Relaxed surfaces of LiMgPdGa (F-43m)

Miller indices refer to the conventional cell with roughly a = 6.3 Å. A slab's termination, or an adsorbate's site, needn't be the most stable one. Unless it was free, the lattice is the bulk crystal's, which may come from another functional.

A (110) slab with OH added as an adsorbate (Ga8HLi8Mg8OPd8), relaxed in RPBE with the first 16 atoms held:
34
Lattice="4.489 6.3485 0 -4.489 6.3485 0 0 0 21.0536" pbc="T T F"
Li 0 6.161 5.762
Mg -2.245 8.064 5.814
Mg 2.245 8.064 5.814
Li 0 12.509 5.762
Ga -2.245 4.648 5.939
Ga 2.245 4.648 5.939
Pd 0 3.272 6.111
Pd 0 9.62 6.111
Pd -2.245 6.387 8.037
Pd 2.245 6.387 8.037
Ga 0 1.577 8.111
Ga 0 7.925 8.111
Li -2.245 3.185 8.168
Li 2.245 3.185 8.168
Mg 0 4.798 8.25
Mg 0 11.146 8.25
Mg -2.245 7.966 10.209
Ga 2.245 4.766 10.345
Ga -2.245 4.779 10.352
Pd 0.041 3.216 10.52
Li 0.018 6.24 10.541
Mg 2.245 8.05 10.519
Pd -0.041 9.565 10.52
Li -0.018 12.589 10.541
Pd -2.245 6.648 12.354
Pd 2.245 6.247 12.488
Ga -0.059 1.391 12.661
Ga 0.059 7.74 12.661
Li -2.245 9.518 12.665
Mg -0.59 4.541 12.885
Mg 0.59 10.889 12.885
O -2.245 4.02 14.165
Li 2.245 8.484 14.212
H -2.245 4.614 14.934

A (110) slab with OH added as an adsorbate (Ga8HLi8Mg8OPd8), relaxed in RPBE with the first 16 atoms held:
34
Lattice="4.489 6.3485 0 -4.489 6.3485 0 0 0 21.0536" pbc="T T F"
Li 0 6.161 5.762
Mg -2.245 8.064 5.814
Mg 2.245 8.064 5.814
Li 0 12.509 5.762
Ga -2.245 4.648 5.939
Ga 2.245 4.648 5.939
Pd 0 3.272 6.111
Pd 0 9.62 6.111
Pd -2.245 6.387 8.037
Pd 2.245 6.387 8.037
Ga 0 1.577 8.111
Ga 0 7.925 8.111
Li -2.245 3.185 8.168
Li 2.245 3.185 8.168
Mg 0 4.798 8.25
Mg 0 11.146 8.25
Mg -2.246 7.954 10.234
Ga -2.244 4.75 10.427
Ga 2.258 4.76 10.393
Li 4.467 6.327 10.368
Pd -0.042 9.516 10.419
Mg 2.246 8.065 10.508
Pd 0.052 3.244 10.578
Li 0.02 6.263 10.571
Pd -2.262 6.575 12.374
Pd 2.215 6.296 12.493
Ga -0.064 1.366 12.56
Ga 0.049 7.835 12.694
Li -2.271 9.423 12.689
Mg 0.201 11.064 12.683
Mg -0.391 4.691 12.999
Li 2.341 8.647 14.237
O -1.314 3.895 14.553
H -1.469 4.471 15.315
